Relaxed structures from a DFT study of C on Ga's site at the As core of the 30° Shockley partial in GaAs (F-43m)

They can include metastable forms and reference structures, such as a clean host or a free molecule. Learned potentials proposed many of the starting structures, and made any amorphous part.

The defect in the dipole's cell (As288CGa287, charge -2, net moment 1 μB), relaxed in r2SCAN:
576
Lattice="21.4436 -19.6645 0.9696 20.3312 19.6645 -0.8532 0 0 16.0337" pbc="T T T"
As 12.499 9.399 -0.364
Ga 28.732 10.236 -0.285
As 17.19 6.127 -0.189
As 24.153 6.129 -0.153
Ga 19.511 6.943 -0.155
Ga 26.458 6.948 -0.207
As 19.499 9.399 -0.165
As 26.434 9.401 -0.207
Ga 14.831 10.211 -0.236
Ga 21.818 10.221 -0.159
As 14.862 12.674 -0.206
Ga 24.155 13.505 -0.154
Ga 24.213 3.675 -0.102
As 21.838 12.676 -0.124
Ga 17.195 13.488 -0.131
As 24.255 15.954 -0.109
As 17.263 15.944 -0.043
Ga 19.599 16.777 -0.015
As 12.821 -0.427 0.089
Ga 12.875 -2.865 0.19
Ga 26.855 -2.86 0.234
Ga 10.68 -6.147 0.397
As 31.644 -3.585 0.394
Ga 31.626 -6.069 0.494
As 8.401 -6.997 0.608
Ga 6.259 -2.848 0.725
Ga 34.003 -2.806 0.862
As 6.238 -0.411 0.979
Ga 3.975 0.414 0.95
As 41.199 -0.423 1.117
Ga 38.92 0.414 1.172
As 4.246 2.867 1.211
As 34.16 -0.363 1.284
Ga 6.633 3.612 1.29
As 6.656 6.097 1.377
Ga 34.488 3.751 1.511
As 34.527 6.193 1.544
Ga 8.992 6.911 1.55
Ga 11.331 10.248 1.614
As 11.418 2.792 1.696
As 32.188 2.998 1.676
As 13.688 6.123 1.718
Ga 29.91 7.007 1.672
As 29.892 9.446 1.696
As 9.423 -0.531 1.784
Ga 13.722 3.658 1.796
Ga 27.676 3.685 1.848
As 27.622 6.142 1.789
Ga 16.012 6.942 1.801
As 16.007 9.402 1.782
As 22.966 9.393 1.843
Ga 18.333 10.217 1.836
Ga 25.275 10.213 1.807
As 25.274 12.661 1.84
As 18.421 2.854 1.899
As 25.379 2.858 1.907
Ga 20.732 3.668 1.913
As 20.677 6.123 1.858
Ga 22.989 6.94 1.851
As 18.357 12.675 1.873
Ga 20.682 13.497 1.89
Ga 23.095 16.787 1.936
As 23.213 -0.42 2.043
As 30.04 -0.408 1.952
Ga 18.546 0.401 2.037
Ga 25.513 0.404 2.006
As 20.759 15.951 1.966
As 16.247 -0.413 2.055
Ga 11.614 0.346 2.086
As 18.728 -16.786 2.215
Ga 21.046 -15.959 2.185
As 14.019 -3.689 2.231
As 21.032 -3.685 2.186
Ga 16.333 -2.864 2.171
Ga 23.346 -2.872 2.189
As 21.108 -13.502 2.258
Ga 16.499 -12.664 2.315
Ga 23.433 -12.686 2.271
As 16.501 -10.214 2.336
As 23.452 -10.228 2.294
Ga 18.811 -9.402 2.291
Ga 25.781 -9.421 2.34
As 18.784 -6.95 2.27
As 25.768 -6.961 2.308
Ga 14.135 -6.132 2.325
Ga 21.096 -6.138 2.255
As 28.049 -3.68 2.283
Ga 30.372 -2.822 2.32
Ga 11.857 -9.377 2.432
As 11.824 -6.918 2.427
Ga 28.095 -6.138 2.378
Ga 9.511 -2.843 2.385
Ga 32.166 0.657 2.376
As 30.454 -10.269 2.481
As 32.797 -6.937 2.534
Ga 7.247 -6.186 2.633
As 7.272 -3.758 2.71
Ga 35.14 -6.151 2.756
As 35.197 -3.692 2.844
Ga 37.556 -2.889 2.941
As 2.849 -0.414 2.963
Ga 0.563 0.415 3.033
Ga 7.57 0.375 3
As 37.781 -0.434 3.158
Ga 35.501 0.369 3.254
As 7.794 2.829 3.336
As 35.615 2.86 3.466
Ga 10.167 3.591 3.618
As 10.167 6.078 3.594
Ga 33.369 7.026 3.553
As 12.501 9.409 3.647
Ga 31.082 3.855 3.689
As 31.048 6.27 3.68
Ga 12.493 6.931 3.696
Ga 28.737 10.235 3.724
As 14.928 2.852 3.837
As 28.839 2.866 3.84
As 17.191 6.127 3.822
Ga 26.462 6.953 3.8
As 19.494 9.396 3.844
As 26.433 9.403 3.801
Ga 14.832 10.223 3.774
As 14.858 12.687 3.805
As 21.908 2.852 3.928
Ga 17.243 3.671 3.887
Ga 24.21 3.671 3.905
As 24.156 6.126 3.853
Ga 19.51 6.94 3.856
Ga 21.811 10.215 3.852
As 21.825 12.67 3.888
Ga 17.193 13.493 3.881
Ga 24.139 13.494 3.863
As 24.186 15.947 3.939
As 19.739 -0.416 4.044
Ga 22.038 0.399 4.031
Ga 28.91 0.383 3.976
As 17.259 15.949 3.973
Ga 19.597 16.78 3.991
As 12.79 -0.435 4.116
As 26.625 -0.422 4.052
Ga 15.075 0.402 4.053
As 22.196 -16.785 4.178
Ga 17.579 -15.961 4.236
Ga 24.535 -15.964 4.188
As 17.526 -3.681 4.184
As 24.524 -3.694 4.218
Ga 19.837 -2.868 4.166
As 17.64 -13.501 4.302
As 24.594 -13.504 4.273
Ga 19.953 -12.682 4.27
Ga 26.937 -12.711 4.337
As 19.965 -10.225 4.294
Ga 15.337 -9.392 4.343
Ga 22.284 -9.411 4.293
As 22.263 -6.956 4.27
As 15.305 -6.945 4.322
Ga 17.61 -6.13 4.266
Ga 24.585 -6.148 4.295
Ga 12.915 -2.879 4.276
Ga 26.843 -2.867 4.251
As 13.027 -10.194 4.418
As 26.959 -10.24 4.354
As 29.301 -6.938 4.408
As 10.628 -3.68 4.44
As 31.662 -3.584 4.399
Ga 29.292 -9.416 4.46
Ga 10.681 -6.124 4.471
Ga 31.633 -6.069 4.5
As 8.396 -6.99 4.615
Ga 6.167 -2.888 4.751
Ga 34.046 -2.846 4.856
As 6.318 -0.432 4.936
Ga 32.249 0.653 4.86
Ga 4.041 0.422 4.969
As 41.166 -0.42 5.136
Ga 38.876 0.414 5.207
As 4.247 2.88 5.223
As 34.37 -0.43 5.28
Ga 6.607 3.681 5.311
As 6.649 6.143 5.393
Ga 34.505 3.769 5.483
As 34.526 6.214 5.537
As 32.226 2.979 5.637
Ga 8.995 6.924 5.565
Ga 11.333 10.255 5.625
As 11.395 2.797 5.695
As 13.682 6.118 5.729
Ga 29.901 7.014 5.712
As 29.89 9.448 5.718
Ga 13.717 3.651 5.806
Ga 27.665 3.686 5.826
As 27.615 6.142 5.799
Ga 16.008 6.939 5.81
As 16.003 9.399 5.789
Ga 18.329 10.212 5.845
Ga 25.273 10.208 5.817
As 30.237 -0.35 5.946
As 18.432 2.857 5.91
As 25.37 2.856 5.916
Ga 20.74 3.67 5.923
As 20.68 6.124 5.866
Ga 22.991 6.939 5.857
As 22.964 9.391 5.852
As 18.352 12.668 5.882
As 25.269 12.655 5.855
Ga 20.674 13.491 5.902
Ga 18.577 0.405 6.035
Ga 25.474 0.401 6.039
As 20.73 15.946 5.984
Ga 23.047 16.787 5.967
As 16.291 -0.418 6.05
As 23.185 -0.425 6.061
Ga 11.587 0.361 6.102
As 18.721 -16.785 6.224
Ga 21.043 -15.959 6.193
As 21.011 -3.685 6.191
Ga 16.381 -2.869 6.198
Ga 23.329 -2.876 6.196
As 21.108 -13.501 6.265
Ga 16.501 -12.656 6.317
Ga 23.433 -12.684 6.278
As 16.495 -10.206 6.34
As 23.454 -10.225 6.3
Ga 18.806 -9.398 6.298
Ga 25.785 -9.417 6.346
As 25.778 -6.955 6.314
As 18.774 -6.946 6.276
Ga 14.149 -6.143 6.338
Ga 21.088 -6.137 6.263
As 14.091 -3.699 6.276
As 28.074 -3.661 6.286
Ga 30.401 -2.784 6.317
Ga 11.871 -9.415 6.446
As 11.853 -6.978 6.443
Ga 28.107 -6.125 6.384
As 30.456 -10.259 6.494
As 32.797 -6.931 6.546
Ga 7.24 -6.19 6.642
Ga 9.541 -2.952 6.576
As 7.25 -3.759 6.725
Ga 35.139 -6.146 6.777
As 35.19 -3.686 6.88
Ga 37.547 -2.876 6.961
As 2.854 -0.413 6.951
Ga 0.576 0.42 7.018
Ga 7.396 0.399 6.997
As 9.579 -0.591 7.077
As 37.703 -0.413 7.204
Ga 35.409 0.45 7.333
As 7.764 2.837 7.327
As 35.598 2.911 7.477
Ga 10.157 3.575 7.634
As 10.161 6.068 7.606
Ga 33.369 7.006 7.568
Ga 31.082 3.73 7.674
As 31.069 6.181 7.676
Ga 12.488 6.927 7.706
As 12.498 9.405 7.657
Ga 28.725 10.24 7.733
As 14.937 2.845 7.842
As 28.809 2.886 7.838
As 17.193 6.13 7.83
Ga 26.457 6.943 7.812
As 26.43 9.393 7.81
Ga 14.832 10.215 7.784
As 14.863 12.678 7.813
Ga 28.992 0.44 7.91
As 21.91 2.851 7.94
Ga 17.245 3.674 7.893
Ga 24.212 3.672 7.916
As 24.151 6.125 7.864
Ga 19.511 6.942 7.864
As 19.493 9.397 7.854
Ga 21.81 10.215 7.861
As 21.82 12.669 7.9
Ga 17.197 13.49 7.89
Ga 24.133 13.495 7.873
As 26.691 -0.411 8.028
Ga 15.149 0.393 8.05
As 17.269 15.945 7.98
As 24.172 15.946 7.952
Ga 19.607 16.778 8.016
As 12.89 -0.439 8.09
As 19.732 -0.418 8.063
Ga 22.026 0.397 8.052
As 22.193 -16.782 8.185
Ga 17.581 -15.955 8.248
Ga 24.528 -15.959 8.202
As 17.532 -3.685 8.223
As 24.531 -3.689 8.218
Ga 19.841 -2.87 8.189
Ga 26.853 -2.86 8.248
As 17.638 -13.496 8.308
As 24.592 -13.5 8.282
Ga 19.954 -12.681 8.277
As 19.967 -10.223 8.298
Ga 22.286 -9.41 8.3
As 15.304 -6.953 8.343
As 22.267 -6.954 8.273
Ga 17.61 -6.135 8.282
Ga 24.59 -6.146 8.301
Ga 12.938 -2.891 8.294
Ga 26.93 -12.696 8.359
As 13.023 -10.209 8.447
As 26.955 -10.23 8.369
Ga 15.333 -9.402 8.358
As 29.298 -6.937 8.419
As 31.648 -3.584 8.41
Ga 29.29 -9.414 8.472
Ga 10.723 -6.233 8.495
Ga 31.628 -6.067 8.512
As 8.399 -6.995 8.621
As 10.702 -3.83 8.551
Ga 6.14 -2.863 8.75
Ga 34.008 -2.805 8.878
As 6.211 -0.408 8.973
Ga 3.957 0.422 9.002
As 41.201 -0.421 9.129
Ga 38.921 0.415 9.184
As 4.228 2.877 9.237
As 34.163 -0.362 9.298
Ga 6.596 3.664 9.324
As 6.644 6.13 9.406
Ga 34.488 3.752 9.523
As 34.525 6.195 9.552
Ga 8.991 6.914 9.578
Ga 11.331 10.249 9.635
As 11.412 2.786 9.707
As 32.188 2.997 9.691
As 13.685 6.119 9.736
Ga 29.909 6.997 9.687
As 29.894 9.433 9.708
Ga 13.723 3.653 9.807
As 27.621 6.137 9.808
Ga 16.01 6.94 9.819
As 16.005 9.401 9.801
Ga 25.274 10.21 9.822
As 18.427 2.854 9.919
As 25.378 2.856 9.925
Ga 20.736 3.67 9.931
Ga 27.675 3.681 9.866
As 20.678 6.124 9.876
Ga 22.99 6.94 9.869
As 22.965 9.392 9.861
Ga 18.331 10.216 9.857
As 18.354 12.674 9.896
As 25.274 12.658 9.859
Ga 20.678 13.497 9.918
As 9.498 -0.613 9.983
As 30.039 -0.408 9.968
Ga 25.512 0.402 10.023
As 20.755 15.95 10.012
Ga 23.09 16.785 10.008
As 16.293 -0.423 10.08
As 23.213 -0.421 10.061
Ga 11.699 0.348 10.076
Ga 18.578 0.402 10.059
As 18.728 -16.785 10.23
Ga 21.045 -15.958 10.204
As 21.035 -3.686 10.198
Ga 16.361 -2.873 10.233
Ga 23.348 -2.873 10.203
As 21.108 -13.501 10.274
Ga 16.499 -12.665 10.329
Ga 23.433 -12.685 10.289
As 16.501 -10.216 10.348
As 23.451 -10.227 10.31
Ga 18.811 -9.403 10.306
As 18.785 -6.952 10.284
As 25.768 -6.963 10.326
Ga 21.097 -6.139 10.271
As 14.052 -3.701 10.33
As 28.049 -3.68 10.298
Ga 30.372 -2.822 10.335
Ga 25.781 -9.423 10.364
Ga 14.148 -6.145 10.359
Ga 28.094 -6.138 10.395
Ga 32.167 0.655 10.392
As 30.453 -10.267 10.504
Ga 11.872 -9.418 10.485
As 11.853 -6.975 10.513
As 32.797 -6.936 10.553
Ga 7.244 -6.186 10.642
Ga 9.54 -2.942 10.585
As 7.253 -3.753 10.706
Ga 35.14 -6.15 10.775
As 35.197 -3.691 10.862
Ga 37.556 -2.889 10.96
As 2.82 -0.415 10.995
Ga 7.502 0.365 10.996
Ga 0.543 0.418 11.054
As 37.783 -0.434 11.173
Ga 35.503 0.369 11.267
As 7.784 2.816 11.328
As 35.614 2.859 11.479
Ga 10.16 3.555 11.646
As 10.163 6.053 11.615
Ga 33.378 6.998 11.577
Ga 31.082 3.849 11.706
As 31.05 6.264 11.697
Ga 12.485 6.917 11.716
As 12.497 9.398 11.666
Ga 28.737 10.205 11.734
As 17.19 6.125 11.838
Ga 26.46 6.948 11.818
As 26.431 9.397 11.816
Ga 14.827 10.216 11.793
As 14.854 12.682 11.824
As 14.924 2.839 11.85
As 21.911 2.853 11.946
As 28.839 2.863 11.857
Ga 17.239 3.669 11.903
Ga 24.212 3.67 11.924
As 24.156 6.125 11.871
Ga 19.511 6.942 11.874
As 19.499 9.399 11.862
Ga 21.818 10.222 11.871
As 21.84 12.678 11.909
Ga 17.188 13.49 11.902
Ga 24.157 13.511 11.882
Ga 28.909 0.381 11.993
As 17.25 15.946 11.996
As 24.273 15.959 11.988
Ga 19.585 16.778 12.02
As 12.832 -0.437 12.127
As 19.751 -0.416 12.072
As 26.624 -0.422 12.07
Ga 15.112 0.39 12.058
Ga 22.046 0.4 12.054
As 22.189 -16.784 12.2
Ga 24.529 -15.959 12.22
As 17.566 -3.69 12.22
As 24.526 -3.694 12.233
Ga 19.866 -2.868 12.191
Ga 17.578 -15.962 12.253
As 17.64 -13.503 12.317
As 24.59 -13.501 12.296
Ga 19.953 -12.684 12.286
As 19.966 -10.226 12.309
Ga 22.284 -9.412 12.311
As 15.324 -6.96 12.348
As 22.265 -6.957 12.286
Ga 17.626 -6.139 12.29
Ga 24.586 -6.148 12.313
Ga 26.844 -2.868 12.267
Ga 26.936 -12.718 12.382
As 26.958 -10.245 12.383
Ga 15.348 -9.405 12.365
As 29.299 -6.939 12.426
As 31.659 -3.584 12.416
Ga 12.883 -2.873 12.36
As 13.047 -10.231 12.455
Ga 29.29 -9.418 12.482
Ga 31.63 -6.07 12.518
As 8.396 -7.025 12.613
Ga 10.684 -6.195 12.554
As 10.538 -3.733 12.744
Ga 6.275 -2.824 12.763
Ga 34.042 -2.845 12.872
Ga 32.25 0.651 12.876
As 6.293 -0.388 12.996
Ga 4.018 0.418 12.99
As 41.153 -0.421 13.158
Ga 38.867 0.414 13.226
As 4.248 2.872 13.246
As 34.372 -0.43 13.296
Ga 6.634 3.604 13.356
As 6.658 6.09 13.424
Ga 34.509 3.757 13.503
As 34.533 6.197 13.562
Ga 8.992 6.907 13.584
Ga 11.329 10.248 13.642
As 11.349 2.681 13.72
As 32.226 2.976 13.655
As 13.663 6.075 13.743
Ga 29.903 7.005 13.729
As 29.893 9.438 13.735
Ga 13.674 3.59 13.816
Ga 27.667 3.684 13.844
As 27.616 6.14 13.816
Ga 15.991 6.916 13.825
As 15.996 9.382 13.806
Ga 25.304 10.245 13.832
As 9.413 -1.081 13.904
As 18.433 2.86 13.926
As 25.371 2.856 13.934
Ga 20.743 3.677 13.939
As 20.689 6.134 13.883
Ga 23.002 6.955 13.874
As 22.988 9.415 13.868
Ga 18.324 10.204 13.862
As 18.352 12.663 13.898
As 25.328 12.711 13.864
Ga 20.676 13.49 13.918
As 30.238 -0.351 13.963
As 20.744 15.944 14
Ga 23.068 16.784 13.976
As 16.29 -0.418 14.076
As 23.189 -0.424 14.084
Ga 11.528 0.19 14.111
Ga 18.578 0.408 14.058
Ga 25.477 0.401 14.059
As 18.717 -16.785 14.243
Ga 21.038 -15.959 14.214
As 21.03 -3.687 14.214
Ga 16.407 -2.866 14.214
Ga 23.342 -2.875 14.217
As 21.105 -13.501 14.284
Ga 16.505 -12.663 14.337
Ga 23.43 -12.684 14.3
As 23.453 -10.225 14.319
Ga 18.813 -9.403 14.318
As 18.786 -6.952 14.298
As 25.777 -6.955 14.333
Ga 21.097 -6.139 14.283
As 14.12 -3.707 14.294
As 28.073 -3.661 14.304
Ga 30.4 -2.785 14.335
As 16.504 -10.215 14.362
Ga 25.784 -9.418 14.369
Ga 14.163 -6.155 14.356
Ga 28.105 -6.125 14.401
As 30.453 -10.272 14.51
Ga 11.884 -9.457 14.476
As 11.881 -7.026 14.486
C 9.565 -3.042 14.498
As 32.792 -6.936 14.563
Ga 7.33 -6.153 14.643
As 7.585 -3.678 14.682
Ga 35.133 -6.149 14.794
As 35.181 -3.688 14.897
Ga 37.535 -2.877 14.979
As 2.834 -0.418 14.965
Ga 0.563 0.42 15.04
Ga 7.653 0.199 15.11
As 37.7 -0.416 15.225
Ga 35.407 0.447 15.355
As 7.838 2.716 15.355
As 35.598 2.906 15.501
As 10.168 6.055 15.618
Ga 33.374 6.991 15.591
Ga 10.172 3.561 15.656
Ga 31.083 3.73 15.693
As 31.07 6.181 15.697
Ga 12.489 6.919 15.718
Ga 28.994 0.44 15.928
As 14.922 2.845 15.856
As 28.81 2.885 15.856
Ga 17.237 3.671 15.906
As 26.694 -0.411 16.047
Ga 15.098 0.397 16.049
As 21.91 2.854 15.957
As 19.728 -0.416 16.086
Ga 22.024 0.4 16.071
As 22.195 -16.782 16.203
Ga 24.534 -15.961 16.219
As 10.543 -3.688 16.229
As 17.549 -3.685 16.234
As 24.535 -3.687 16.24
Ga 19.853 -2.868 16.206
Ga 17.579 -15.956 16.268
As 17.639 -13.498 16.33
As 24.593 -13.502 16.301
Ga 19.953 -12.682 16.297
As 19.969 -10.225 16.319
Ga 22.287 -9.41 16.32
As 22.27 -6.954 16.295
Ga 17.617 -6.137 16.3
Ga 24.592 -6.143 16.32
Ga 26.937 -12.714 16.375
As 26.957 -10.243 16.385
Ga 15.34 -9.406 16.375
As 15.313 -6.957 16.362
As 29.296 -6.94 16.435
As 13.035 -10.229 16.473
Ga 29.289 -9.417 16.486
